Relaxed structures: P-3m1 Ti2O(0001) on P63/mmc MoTe2(0001)

4 cells of Ti2O(0001) on 3 of MoTe2(0001), with [2-1-10] along [1-100]; the film is strained by +4.2% and +4.2% in the plane and −3.0% along its normal. The learned potential PET-MAD placed the film on the substrate, for up to three pairs of terminations. DFT then relaxed up to 6 Å on each side of the interface, with the rest of the substrate held and the rest of the film rigid, and the same atoms of each slab alone.

The interface (12 Mo, 12 O, 24 Te and 24 Ti atoms), relaxed in r2SCAN+rVV10:
72
Lattice="0 6.1415 0 -5.3187 -3.0708 0 0 0 53.76" pbc="T T F"
Te -3.551 -2.047 7.032
Te -1.778 1.024 7.032
Te -0.005 4.094 7.032
Mo -1.78 -1.023 8.822
Mo -3.553 2.048 8.822
Mo -0.007 2.048 8.822
Te -3.552 -2.047 10.615
Te -1.779 1.024 10.615
Te -0.006 4.094 10.615
Te -1.773 -1.024 14.093
Te -3.546 2.047 14.093
Te 0 2.047 14.093
Mo -3.546 -2.047 15.889
Mo -1.773 1.024 15.889
Mo 0 4.094 15.889
Te -1.773 -1.024 17.684
Te -3.546 2.047 17.684
Te 0 2.047 17.684
Te -3.546 -2.047 21.213
Te -1.773 1.024 21.213
Te 0 4.094 21.213
Mo -1.773 -1.024 23.008
Mo -3.546 2.047 23.008
Mo 0 2.047 23.008
Te -3.546 -2.047 24.804
Te -1.773 1.024 24.804
Te 0 4.094 24.804
Te -1.786 -0.998 28.165
Te -3.561 2.073 28.179
Te -0.013 2.075 28.429
Mo -2.008 0.909 30.047
Mo -3.325 4 30.049
Mo -0.027 4.385 30.05
Te -0.014 2.075 31.534
Te -3.558 2.074 32.012
Te -1.788 -0.991 32.055
Ti -2.669 0.611 34.321
Ti -5.287 2.038 34.314
Ti -0.028 2.059 34.303
Ti -2.76 3.59 34.311
Ti -3.576 -0.981 36.491
Ti -0.903 0.532 36.499
Ti -3.575 2.077 36.533
Ti -0.928 3.602 36.484
O -1.801 -0.997 37.749
O -4.469 0.537 37.749
O -1.794 2.073 37.749
O -4.46 -2.523 37.75
Ti -2.688 0.539 38.981
Ti -0.029 2.074 38.982
Ti -2.688 3.611 38.981
Ti -0.03 5.144 38.981
Ti -3.573 -0.993 41.214
Ti -0.914 0.542 41.214
Ti -3.573 2.078 41.214
Ti -0.914 3.613 41.214
O -4.46 -2.528 42.45
O -1.8 -0.993 42.45
O -4.46 0.542 42.45
O -1.8 2.078 42.45
Ti -2.682 0.539 43.638
Ti -0.022 2.074 43.638
Ti -2.682 3.609 43.638
Ti -0.022 5.145 43.638
Ti -3.574 -0.994 45.984
Ti -0.914 0.541 45.984
Ti -3.574 2.077 45.984
Ti -0.914 3.612 45.984
O -4.46 -2.53 46.81
O -1.801 -0.995 46.81
O -4.46 0.54 46.81
O -1.801 2.076 46.81

The strained slab of P-3m1 Ti2O(0001) alone (12 O and 24 Ti atoms), relaxed in r2SCAN+rVV10:
36
Lattice="0 6.1415 0 -5.3187 -3.0708 0 0 0 25.6" pbc="T T F"
Ti -2.685 0.543 6.515
Ti -0.026 2.078 6.515
Ti -2.685 3.613 6.515
Ti -0.026 5.149 6.515
Ti -3.571 -0.992 8.699
Ti -0.912 0.543 8.699
Ti -3.571 2.078 8.699
Ti -0.912 3.614 8.699
O -4.457 -2.527 9.953
O -1.798 -0.992 9.953
O -4.457 0.543 9.953
O -1.798 2.079 9.953
Ti -2.685 0.542 11.188
Ti -0.026 2.077 11.188
Ti -2.685 3.613 11.188
Ti -0.026 5.148 11.188
Ti -3.569 -0.991 13.42
Ti -0.91 0.545 13.42
Ti -3.569 2.08 13.42
Ti -0.91 3.615 13.42
O -4.456 -2.526 14.656
O -1.797 -0.991 14.656
O -4.456 0.545 14.656
O -1.797 2.08 14.656
Ti -2.678 0.541 15.844
Ti -0.019 2.076 15.844
Ti -2.678 3.612 15.844
Ti -0.019 5.147 15.844
Ti -3.57 -0.992 18.19
Ti -0.91 0.543 18.19
Ti -3.57 2.079 18.19
Ti -0.91 3.614 18.19
O -4.457 -2.528 19.016
O -1.797 -0.993 19.016
O -4.457 0.543 19.016
O -1.797 2.078 19.016
